Relaxed structures from a DFT study of these cases:
- an N dangling bond (backed by three Ga) with added H near the interface of SiO2 on the polar faces of Al0.25Ga0.75N
- an N dangling bond (backed by three Ga) near the interface of SiO2 on the polar faces of Al0.25Ga0.75N

They can include metastable forms and reference structures, such as a clean host or a free molecule. Learned potentials proposed many of the starting structures, and made any amorphous part.

A periodic cell (Al20Ga59H6N75O73Si33, charge +1, net moment 1 μB), relaxed in r2SCAN:
266
Lattice="11.4786 0 0 -0.4415 11.4701 0 0.8757 -0.6175 24.9292" pbc="T T T"
N 2.295 8.837 0.435
N 8.528 7.208 0.513
N 4.626 11.056 0.562
N 9.423 4.18 0.697
N 3.335 5.725 0.739
N 0.19 6.434 0.707
N 5.434 7.959 0.69
N 7.231 1.933 0.82
N 1.04 3.384 0.843
N 6.304 4.999 0.816
N 7.775 10.355 0.831
N 1.831 0.38 0.871
N 10.36 1.139 0.926
N 10.74 9.563 0.858
N 4.134 2.683 1.012
Ga 3.719 0.827 1.238
Ga 4.085 9.317 1.234
Ga 6.782 0.116 1.341
Ga 8.112 5.452 1.348
Ga 1.933 7.039 1.288
Ga 10.331 7.715 1.259
Ga 7.238 8.552 1.331
Al 1.037 10.044 1.313
Ga 9.015 2.407 1.414
Ga 5.927 3.204 1.42
Ga 2.781 3.978 1.415
Ga 11.181 4.698 1.368
Al 5.027 6.23 1.446
Al 9.478 10.865 1.449
Al 0.581 1.652 1.468
N 3.726 0.865 3.241
N 10.293 7.727 3.225
N 4.114 9.239 3.221
N 1.108 9.983 3.214
N 6.779 0.111 3.285
N 0.628 1.653 3.324
N 8.981 2.422 3.349
N 2.818 4.01 3.347
N 11.187 4.698 3.299
N 8.063 5.471 3.287
N 5.018 6.244 3.311
N 1.988 7.022 3.261
N 7.172 8.502 3.266
N 9.449 10.805 3.315
N 5.921 3.233 3.354
Ga 1.956 0.338 3.878
Ga 10.328 1.134 3.945
Ga 4.139 2.662 3.923
Al 6.333 4.989 3.935
Al 3.271 5.759 3.927
Ga 0.179 6.49 3.901
Ga 8.535 7.25 3.929
Al 5.437 8.014 3.897
Al 2.392 8.77 3.902
Ga 10.788 9.513 3.885
Ga 7.665 10.3 3.931
Ga 4.577 11.044 3.912
Ga 7.211 1.897 3.96
Ga 1.044 3.437 3.961
Ga 9.415 4.214 3.958
N 1.95 0.351 5.819
N 6.337 4.981 5.821
N 3.243 5.764 5.818
N 5.427 8.042 5.794
N 2.417 8.747 5.818
N 10.785 9.524 5.823
N 10.328 1.123 5.872
N 7.198 1.854 5.892
N 4.129 2.659 5.863
N 1.009 3.453 5.883
N 9.457 4.223 5.89
N 0.199 6.461 5.862
N 8.536 7.263 5.868
N 7.63 10.325 5.879
N 4.607 11.022 5.874
Al 1.94 6.992 6.441
Al 6.772 0.103 6.49
Ga 3.709 0.855 6.483
Ga 0.628 1.63 6.486
Ga 8.988 2.406 6.472
Ga 5.906 3.196 6.5
Ga 2.797 3.964 6.466
Al 11.2 4.705 6.475
Ga 8.092 5.474 6.535
Ga 5.022 6.257 6.518
Ga 10.319 7.755 6.485
Ga 7.187 8.523 6.52
Al 4.151 9.27 6.466
Ga 1.068 10.044 6.47
Ga 9.441 10.792 6.466
N 1.942 6.967 8.333
N 6.771 0.117 8.383
N 3.684 0.896 8.433
N 0.663 1.583 8.424
N 8.987 2.39 8.386
N 5.876 3.234 8.447
N 2.825 3.924 8.396
N 11.198 4.675 8.353
N 10.294 7.779 8.425
N 4.191 9.242 8.374
N 1.08 10.104 8.429
N 9.451 10.774 8.396
N 8.048 5.451 8.48
N 5.073 6.253 8.505
N 7.147 8.49 8.477
Ga 2.392 8.766 8.932
Ga 10.322 1.109 8.99
Ga 7.218 1.916 9.04
Al 4.128 2.682 8.956
Ga 9.43 4.171 9.036
Ga 3.286 5.691 9.048
Ga 0.134 6.47 8.966
Ga 7.67 10.293 9.019
Ga 4.571 11.054 9.042
Al 1.972 0.377 9.065
Ga 1.046 3.396 9.053
Al 6.332 4.957 9.147
Ga 8.53 7.248 9.123
Ga 10.793 9.546 9.097
Al 5.433 8.016 9.165
N 4.097 2.733 10.788
N 10.313 1.123 10.891
N 9.445 4.106 10.943
N 0.168 6.492 10.888
N 2.373 8.689 10.86
N 7.706 10.295 10.933
N 2.007 0.395 11.012
N 7.264 1.919 10.988
N 1.005 3.311 10.995
N 3.215 5.725 11.03
N 4.543 11.028 11.025
N 6.328 4.933 11.103
N 8.55 7.245 11.06
N 10.842 9.582 11.093
Al 1.889 6.958 11.212
N 5.354 8.079 11.155
Ga 6.804 0.115 11.536
Ga 3.82 1.01 11.537
Ga 11.21 4.674 11.539
Al 0.563 1.541 11.578
Al 9.032 2.371 11.573
Ga 5.829 3.085 11.591
Ga 1.194 10.056 11.598
Ga 9.446 10.835 11.558
Ga 2.76 3.895 11.668
Ga 8.172 5.409 11.676
Ga 7.23 8.541 11.696
Al 3.955 9.338 11.662
Ga 4.988 6.213 11.814
Ga 10.343 7.744 11.764
O 5.059 1.952 13.034
O 2.664 9.749 13.106
O 11.722 0.945 13.192
H 2.81 3.785 13.186
O 6.95 -0.068 13.306
O 9.317 2.123 13.264
O 11.395 5.128 13.281
H 10.546 7.856 13.279
O 8.696 5.245 13.392
O 7.533 8.906 13.464
O 5.003 5.996 13.637
O 9.095 11.026 13.745
Si 10.304 1.071 13.973
Si 7.509 10.4 14.05
Si 10.086 5.22 14.204
Si 5.193 2.246 14.648
O 3.283 7.668 14.575
Si 3.001 9.248 14.666
O 6.375 3.382 14.769
O 4.393 10.013 14.892
Si 4.145 6.334 14.961
O 3.721 2.695 15.149
O 10.146 3.979 15.235
O 10.095 6.529 15.197
O 2.998 5.214 15.259
O 10.628 1.437 15.511
O 5.593 0.989 15.567
O 6.92 10.458 15.569
O 1.147 3.225 15.693
Si 2.682 3.73 15.828
O 1.871 9.485 15.798
Si 5.368 10.887 15.842
O 7.746 5.553 15.904
Si 11.062 2.935 16.025
Si 7.111 4.04 16.067
O 5.038 6.575 16.338
Si 8.935 6.634 16.299
O 8.596 8.227 16.522
O 10.896 9.583 16.635
O 8.12 2.973 16.746
O 5.908 4.25 17.142
Si 0.947 9.312 17.132
Si 9.445 9.347 17.343
O 4.865 10.521 17.327
O 2.967 3.753 17.401
O 10.613 3.042 17.59
O 8.607 10.713 17.627
Si 5.582 5.749 17.662
O 9.455 6.158 17.764
O 1.066 7.854 17.88
Si 9.055 2.936 18.081
O 1.418 10.441 18.214
O 6.908 6.254 18.506
O 4.382 5.617 18.732
Si 3.134 4.582 18.753
O 9.837 8.857 18.846
Si 8.449 0.009 18.948
O 8.87 1.556 18.881
Si 8.416 5.746 18.937
Si 4.907 10.978 18.872
O 1.831 5.504 19.013
O 6.871 -0.089 19.145
O 4.457 0.857 19.084
O 8.559 4.133 19.074
Si 1.371 7.031 19.267
Si 1.639 -0.414 19.703
O 1.993 1.162 19.78
O 3.409 3.395 19.816
O 4.422 9.696 19.762
Si 3.477 1.794 19.986
O 2.555 7.822 20.035
Si 9.912 9.802 20.17
O 11.158 10.816 20.157
O 8.892 6.436 20.326
O 11.558 6.863 20.253
O 8.618 10.745 20.265
Si 3.239 9.119 20.711
O 2.143 10.314 20.796
Si 10.184 7.104 21.044
O 10.012 8.691 21.322
O 4.037 1.677 21.5
O 5.706 -0.435 22.012
O 3.608 8.684 22.256
Si 5.011 0.905 22.483
O 10.17 6.484 22.587
O 6.177 8.621 23.105
O 6.156 1.827 23.178
O 1.595 7.23 23.215
H 5.724 2.721 23.258
O 5.496 4.148 23.343
O 8.921 4.206 23.329
O 11.587 4.205 23.288
O 10.159 1.93 23.411
O 2.851 4.622 23.357
O 7.455 6.266 23.431
O 8.171 -0.548 23.543
O 1.514 0.866 23.492
O 4.767 6.546 23.504
Si 2.655 8.368 23.542
Ga 6 10.349 23.512
O 8.716 8.346 23.576
O 10.315 10.363 23.59
Ga 1.272 5.51 23.689
Si 9.062 6.797 23.711
O 1.848 9.79 23.672
O 4.07 0.436 23.751
Si 10.279 3.47 23.817
Ga 7.229 4.371 23.835
Ga 11.248 0.601 23.877
Si 4.268 5.048 23.892
Si 6.165 7.274 23.863
Si 2.606 -0.143 24.047
Si 8.847 9.887 23.989
H 8.117 1.279 24.724
H 1.931 2.75 24.747
H 11.573 9.04 24.767

A periodic cell (Al20Ga59H6N75O73Si33, charge +2), relaxed in r2SCAN:
266
Lattice="11.4786 0 0 -0.4415 11.4701 0 0.8757 -0.6175 24.9292" pbc="T T T"
N 2.295 8.83 0.442
N 8.527 7.199 0.516
N 4.628 11.053 0.564
N 9.425 4.175 0.708
N 3.336 5.717 0.749
N 0.191 6.428 0.712
N 5.432 7.955 0.694
N 7.23 1.93 0.835
N 6.301 4.99 0.827
N 7.775 10.347 0.84
N 1.833 0.373 0.872
N 10.359 1.134 0.935
N 1.043 3.379 0.855
N 10.737 9.555 0.871
N 4.134 2.674 1.014
Ga 3.723 0.843 1.204
Ga 4.083 9.316 1.23
Ga 6.783 0.111 1.338
Ga 8.11 5.443 1.348
Ga 1.935 7.03 1.288
Ga 10.329 7.706 1.258
Ga 7.237 8.544 1.329
Al 1.037 10.037 1.311
Ga 9.014 2.403 1.417
Ga 5.902 3.19 1.417
Ga 2.801 3.953 1.411
Ga 11.185 4.692 1.37
Al 5.027 6.225 1.448
Al 0.583 1.646 1.465
Al 9.478 10.859 1.452
N 10.294 7.723 3.232
N 4.115 9.237 3.225
N 1.108 9.981 3.219
N 6.781 0.107 3.291
N 3.725 0.867 3.254
N 0.628 1.649 3.329
N 11.187 4.696 3.308
N 8.065 5.469 3.293
N 5.019 6.243 3.318
N 1.988 7.022 3.267
N 7.173 8.498 3.271
N 9.45 10.802 3.323
N 8.983 2.419 3.358
N 5.923 3.231 3.371
N 2.817 4.009 3.364
Ga 1.952 0.334 3.869
Ga 10.327 1.129 3.942
Ga 4.14 2.663 3.916
Al 6.335 4.99 3.933
Al 3.271 5.761 3.926
Ga 0.181 6.488 3.899
Ga 8.536 7.248 3.927
Al 5.438 8.013 3.894
Al 2.393 8.768 3.901
Ga 10.788 9.509 3.882
Ga 7.666 10.294 3.927
Ga 4.581 11.038 3.904
Ga 7.214 1.893 3.957
Ga 1.043 3.435 3.956
Ga 9.415 4.213 3.956
N 1.954 0.352 5.823
N 6.339 4.981 5.826
N 3.244 5.764 5.824
N 5.429 8.043 5.797
N 2.417 8.747 5.824
N 10.787 9.524 5.828
N 10.33 1.122 5.877
N 7.2 1.854 5.897
N 4.132 2.66 5.869
N 1.012 3.453 5.889
N 9.459 4.223 5.896
N 0.2 6.462 5.869
N 8.538 7.262 5.873
N 7.633 10.323 5.883
N 4.607 11.024 5.876
Al 1.941 6.993 6.439
Al 6.774 0.101 6.485
Ga 3.714 0.856 6.48
Ga 0.63 1.63 6.479
Ga 8.991 2.406 6.467
Ga 5.908 3.196 6.495
Ga 2.801 3.964 6.461
Al 11.201 4.708 6.47
Ga 8.094 5.474 6.529
Ga 5.024 6.259 6.512
Ga 10.321 7.756 6.481
Ga 7.188 8.522 6.516
Al 4.152 9.27 6.463
Ga 1.07 10.041 6.466
Ga 9.443 10.789 6.462
N 1.944 6.969 8.34
N 6.774 0.116 8.385
N 3.687 0.898 8.436
N 0.665 1.585 8.426
N 8.989 2.39 8.389
N 5.878 3.233 8.449
N 2.827 3.925 8.399
N 11.202 4.677 8.357
N 10.296 7.783 8.431
N 4.193 9.244 8.376
N 1.081 10.106 8.433
N 9.454 10.775 8.401
N 8.051 5.453 8.482
N 5.074 6.255 8.507
N 7.149 8.491 8.481
Ga 2.396 8.771 8.933
Ga 10.324 1.108 8.989
Ga 7.219 1.915 9.037
Al 4.132 2.681 8.951
Ga 1.05 3.396 9.042
Ga 9.431 4.173 9.027
Ga 3.29 5.693 9.041
Ga 0.139 6.473 8.959
Ga 7.674 10.294 9.019
Ga 4.573 11.054 9.041
Al 1.977 0.378 9.066
Al 6.332 4.957 9.141
Ga 8.531 7.249 9.115
Ga 10.798 9.55 9.099
Al 5.433 8.017 9.164
N 4.094 2.74 10.79
N 10.313 1.125 10.892
N 9.451 4.107 10.942
N 0.165 6.502 10.89
N 2.375 8.696 10.864
N 7.709 10.298 10.935
N 2.009 0.402 11.014
N 7.264 1.921 10.987
N 1.001 3.315 10.993
N 3.215 5.727 11.031
N 4.543 11.032 11.026
N 6.329 4.934 11.101
N 8.548 7.252 11.062
N 10.845 9.592 11.109
Al 1.893 6.967 11.212
N 5.354 8.082 11.158
Ga 6.8 0.118 11.537
Ga 3.821 1.012 11.546
Ga 11.213 4.68 11.533
Al 0.564 1.54 11.581
Al 9.028 2.37 11.578
Ga 5.83 3.087 11.595
Ga 2.763 3.902 11.648
Ga 1.205 10.066 11.62
Ga 9.441 10.84 11.581
Ga 8.16 5.415 11.667
Ga 10.341 7.75 11.747
Ga 7.221 8.549 11.703
Al 3.955 9.345 11.669
Ga 4.988 6.22 11.818
O 5.057 1.95 13.026
O 2.652 9.772 13.104
O 11.721 0.94 13.19
H 2.762 3.784 13.178
O 6.955 -0.06 13.305
O 9.327 2.134 13.266
O 11.398 5.133 13.274
H 10.513 7.861 13.278
O 8.711 5.22 13.374
O 7.535 8.916 13.467
O 5.007 5.985 13.634
O 9.094 11.034 13.746
Si 10.307 1.077 13.98
Si 7.504 10.409 14.062
Si 10.097 5.216 14.208
O 3.287 7.674 14.529
Si 5.189 2.251 14.643
Si 3 9.253 14.662
O 6.377 3.381 14.753
O 4.397 10.014 14.874
Si 4.138 6.341 14.95
O 3.715 2.717 15.121
O 10.16 3.99 15.243
O 2.983 5.225 15.235
O 10.086 6.544 15.168
O 10.633 1.446 15.514
O 5.575 0.992 15.563
O 6.909 10.469 15.575
O 1.15 3.231 15.7
Si 2.683 3.744 15.827
O 1.884 9.477 15.803
Si 5.351 10.89 15.847
O 7.746 5.565 15.862
Si 11.069 2.938 16.041
Si 7.11 4.052 16.052
O 5.021 6.588 16.327
Si 8.925 6.649 16.285
O 8.604 8.242 16.502
O 10.912 9.578 16.628
O 8.123 2.992 16.73
O 5.905 4.269 17.118
Si 0.959 9.312 17.143
Si 9.459 9.356 17.337
O 4.828 10.521 17.321
O 2.986 3.774 17.392
O 10.607 3.047 17.597
O 8.629 10.727 17.609
Si 5.577 5.764 17.653
O 9.451 6.159 17.739
O 1.078 7.855 17.888
Si 9.044 2.944 18.078
O 1.426 10.446 18.218
O 6.913 6.273 18.475
O 4.389 5.627 18.732
Si 3.142 4.588 18.757
O 9.839 8.861 18.838
Si 8.452 0.01 18.931
O 8.848 1.563 18.868
Si 8.415 5.758 18.923
Si 4.901 10.971 18.872
O 1.837 5.505 19.018
O 6.875 -0.115 19.107
O 4.467 0.858 19.097
O 8.547 4.145 19.064
Si 1.376 7.032 19.278
Si 1.643 -0.408 19.709
O 2.002 1.166 19.789
O 3.42 3.397 19.81
O 4.419 9.693 19.766
Si 3.486 1.797 19.996
O 2.555 7.82 20.054
Si 9.913 9.805 20.165
O 11.161 10.818 20.155
O 8.891 6.448 20.308
O 11.556 6.864 20.252
O 8.62 10.752 20.25
Si 3.239 9.121 20.722
O 2.144 10.319 20.804
Si 10.18 7.108 21.041
O 10.005 8.695 21.318
O 4.05 1.691 21.511
O 5.761 -0.407 21.984
O 3.607 8.706 22.272
Si 5.009 0.891 22.485
O 10.161 6.48 22.579
O 6.17 8.617 23.111
O 1.609 7.206 23.208
O 6.116 1.805 23.263
H 5.686 2.702 23.344
O 5.497 4.14 23.343
O 8.922 4.211 23.346
O 11.586 4.195 23.294
O 10.148 1.925 23.424
O 2.853 4.599 23.371
O 7.449 6.26 23.435
O 1.511 0.856 23.501
O 4.761 6.539 23.511
Si 2.649 8.358 23.548
Ga 6.007 10.35 23.499
O 8.178 -0.552 23.556
O 8.713 8.337 23.583
O 10.319 10.354 23.605
O 4.063 0.34 23.711
Ga 1.277 5.494 23.691
Si 9.058 6.786 23.71
O 1.806 9.758 23.694
Si 10.277 3.465 23.826
Ga 7.225 4.364 23.841
Ga 11.242 0.596 23.88
Si 4.268 5.037 23.898
Si 6.16 7.269 23.865
Si 2.588 -0.174 24.043
Si 8.849 9.877 23.997
H 8.113 1.279 24.738
H 1.938 2.748 24.758
H 11.571 9.034 24.78

A periodic cell (Al20Ga59H6N75O73Si33), relaxed in r2SCAN:
266
Lattice="11.4786 0 0 -0.4415 11.4701 0 0.8757 -0.6175 24.9292" pbc="T T T"
N 2.3 8.842 0.442
N 8.535 7.215 0.524
N 4.631 11.074 0.569
N 9.434 4.189 0.711
N 0.199 6.44 0.725
N 5.435 7.967 0.707
N 7.233 1.948 0.839
N 6.312 5.009 0.841
N 3.339 5.732 0.763
N 7.782 10.362 0.842
N 1.853 0.395 0.865
N 10.369 1.147 0.941
N 4.14 2.713 0.91
N 1.048 3.393 0.867
N 10.749 9.572 0.874
Ga 3.752 0.931 1.234
Ga 4.089 9.343 1.236
Ga 6.781 0.132 1.344
Ga 1.951 7.034 1.298
Ga 10.338 7.721 1.265
Ga 7.237 8.559 1.338
Al 1.054 10.064 1.313
Ga 9.012 2.415 1.422
Ga 5.849 3.19 1.415
Ga 2.847 3.921 1.418
Ga 11.199 4.697 1.382
Ga 8.11 5.449 1.358
Al 0.6 1.659 1.471
Al 5.03 6.229 1.458
Al 9.484 10.873 1.458
N 10.298 7.734 3.236
N 4.119 9.241 3.23
N 1.112 9.989 3.22
N 6.784 0.115 3.296
N 3.73 0.853 3.268
N 0.636 1.655 3.333
N 11.188 4.704 3.316
N 8.072 5.478 3.302
N 5.022 6.249 3.328
N 1.991 7.032 3.277
N 7.177 8.507 3.276
N 9.454 10.81 3.326
N 8.991 2.426 3.361
N 5.94 3.241 3.378
N 2.81 4.026 3.379
Ga 1.971 0.344 3.88
Ga 10.338 1.141 3.945
Ga 4.143 2.668 3.882
Al 6.338 4.986 3.937
Al 3.271 5.758 3.933
Ga 0.186 6.494 3.903
Ga 8.539 7.255 3.931
Al 5.439 8.017 3.897
Al 2.397 8.777 3.904
Ga 10.796 9.52 3.884
Ga 7.667 10.307 3.931
Ga 4.577 11.051 3.914
Ga 7.211 1.909 3.959
Ga 1.057 3.445 3.962
Ga 9.419 4.219 3.961
N 1.95 0.353 5.83
N 6.342 4.989 5.832
N 3.248 5.773 5.833
N 5.432 8.048 5.801
N 2.42 8.753 5.828
N 10.788 9.527 5.829
N 10.331 1.126 5.878
N 7.204 1.855 5.903
N 4.133 2.662 5.859
N 1.008 3.455 5.895
N 9.46 4.227 5.9
N 0.202 6.465 5.873
N 8.54 7.267 5.876
N 7.635 10.328 5.886
N 4.614 11.023 5.888
Al 1.943 6.996 6.442
Al 6.775 0.107 6.489
Ga 3.715 0.863 6.471
Ga 0.631 1.634 6.483
Ga 8.99 2.408 6.47
Ga 5.904 3.197 6.486
Ga 2.804 3.963 6.452
Al 11.203 4.707 6.475
Ga 8.094 5.477 6.534
Ga 5.026 6.262 6.514
Ga 10.323 7.758 6.482
Ga 7.191 8.527 6.517
Al 4.156 9.276 6.465
Ga 1.072 10.049 6.467
Ga 9.445 10.796 6.462
N 1.942 6.97 8.342
N 6.774 0.119 8.388
N 3.686 0.897 8.435
N 0.664 1.586 8.429
N 8.989 2.393 8.39
N 5.878 3.236 8.447
N 2.826 3.926 8.395
N 11.199 4.678 8.358
N 10.295 7.781 8.428
N 4.194 9.244 8.378
N 1.081 10.106 8.434
N 9.453 10.777 8.4
N 8.051 5.454 8.486
N 5.076 6.257 8.511
N 7.149 8.492 8.481
Al 4.131 2.684 8.946
Ga 2.395 8.77 8.925
Ga 10.324 1.113 8.986
Ga 7.219 1.92 9.032
Ga 1.05 3.399 9.047
Ga 9.431 4.173 9.033
Ga 3.29 5.69 9.038
Ga 0.133 6.472 8.963
Ga 7.671 10.295 9.014
Ga 4.572 11.057 9.033
Al 1.974 0.38 9.058
Al 6.334 4.958 9.14
Ga 8.531 7.25 9.12
Ga 10.795 9.548 9.09
Al 5.435 8.017 9.162
N 4.098 2.733 10.784
N 10.313 1.124 10.891
N 9.446 4.106 10.945
N 0.169 6.493 10.889
N 2.375 8.692 10.856
N 7.705 10.295 10.933
N 2.005 0.395 11.011
N 7.264 1.92 10.987
N 1.006 3.313 10.995
N 3.217 5.725 11.028
N 4.543 11.028 11.025
N 6.328 4.934 11.103
N 8.551 7.246 11.062
N 10.842 9.581 11.092
Al 1.893 6.959 11.192
N 5.355 8.08 11.157
Ga 6.803 0.117 11.531
Ga 3.817 1.009 11.524
Ga 11.212 4.675 11.534
Ga 9.447 10.835 11.543
Al 0.563 1.543 11.575
Al 9.031 2.372 11.57
Ga 5.828 3.085 11.582
Ga 1.193 10.055 11.589
Ga 2.762 3.895 11.662
Ga 8.171 5.409 11.671
Ga 7.23 8.541 11.693
Al 3.955 9.339 11.655
Ga 4.988 6.213 11.808
Ga 10.345 7.744 11.762
O 5.055 1.952 13.033
O 2.652 9.744 13.103
O 11.72 0.953 13.193
H 2.813 3.784 13.18
O 6.952 -0.063 13.303
O 9.311 2.123 13.263
O 11.386 5.122 13.281
H 10.545 7.855 13.277
O 8.686 5.243 13.392
O 7.531 8.907 13.463
O 5.004 5.998 13.636
O 9.094 11.027 13.754
Si 10.3 1.071 13.969
Si 7.508 10.402 14.046
Si 10.076 5.217 14.201
Si 5.185 2.24 14.644
O 3.279 7.664 14.578
Si 2.992 9.244 14.659
O 6.365 3.377 14.773
O 4.386 10.011 14.874
Si 4.142 6.331 14.956
O 3.714 2.69 15.15
O 10.137 3.979 15.236
O 2.993 5.211 15.246
O 10.085 6.525 15.195
O 10.623 1.437 15.51
O 5.583 0.982 15.565
O 6.912 10.454 15.564
O 1.139 3.225 15.689
Si 2.675 3.729 15.821
O 1.864 9.477 15.794
Si 5.358 10.879 15.832
O 7.735 5.549 15.902
Si 11.054 2.935 16.023
Si 7.102 4.036 16.069
O 5.03 6.566 16.338
Si 8.924 6.629 16.297
O 8.582 8.221 16.518
O 10.886 9.566 16.624
O 8.114 2.969 16.744
O 5.901 4.243 17.146
Si 0.937 9.3 17.128
Si 9.435 9.341 17.336
O 4.848 10.495 17.31
O 2.956 3.764 17.393
O 10.605 3.039 17.589
O 8.603 10.711 17.613
Si 5.573 5.742 17.665
O 9.445 6.152 17.76
O 1.058 7.844 17.879
Si 9.048 2.931 18.08
O 1.401 10.432 18.204
O 6.9 6.25 18.504
O 4.373 5.613 18.733
Si 3.122 4.578 18.754
O 9.823 8.852 18.838
Si 8.434 0.003 18.934
O 8.86 1.549 18.873
Si 8.409 5.744 18.938
Si 4.886 10.968 18.852
O 4.434 0.85 19.032
O 1.821 5.501 19.016
O 6.853 -0.092 19.107
O 8.552 4.129 19.071
Si 1.361 7.028 19.275
Si 1.62 -0.419 19.693
O 4.394 9.695 19.747
O 1.977 1.156 19.751
O 3.396 3.382 19.801
Si 3.466 1.778 19.962
O 2.545 7.819 20.036
O 11.135 10.819 20.136
Si 9.894 9.798 20.164
O 8.593 10.733 20.25
O 8.885 6.436 20.322
O 11.543 6.862 20.251
Si 3.225 9.119 20.719
O 2.118 10.307 20.786
Si 10.173 7.101 21.055
O 10.002 8.691 21.315
O 4.036 1.631 21.456
O 5.763 -0.461 21.957
O 3.595 8.693 22.258
Si 5.034 0.867 22.428
O 10.153 6.484 22.588
O 6.189 1.796 23.078
O 6.168 8.624 23.13
O 1.604 7.22 23.216
O 8.918 4.204 23.349
O 11.582 4.229 23.292
O 10.185 1.941 23.418
H 5.727 2.625 23.351
O 5.504 4.132 23.357
O 2.863 4.614 23.373
O 7.454 6.269 23.447
O 8.177 -0.549 23.544
O 1.53 0.86 23.49
O 4.769 6.535 23.516
Ga 5.996 10.364 23.519
Si 2.652 8.367 23.559
O 8.725 8.352 23.581
O 10.318 10.374 23.597
O 4.089 0.334 23.659
Ga 1.293 5.502 23.716
Si 9.056 6.8 23.727
O 1.825 9.776 23.689
Si 10.284 3.479 23.834
Ga 11.266 0.608 23.898
Ga 7.222 4.358 23.864
Si 4.283 5.028 23.921
Si 6.159 7.273 23.881
Si 2.622 -0.154 24.044
Si 8.851 9.893 24.001
H 8.112 1.292 24.743
H 1.956 2.759 24.772
H 11.582 9.051 24.783
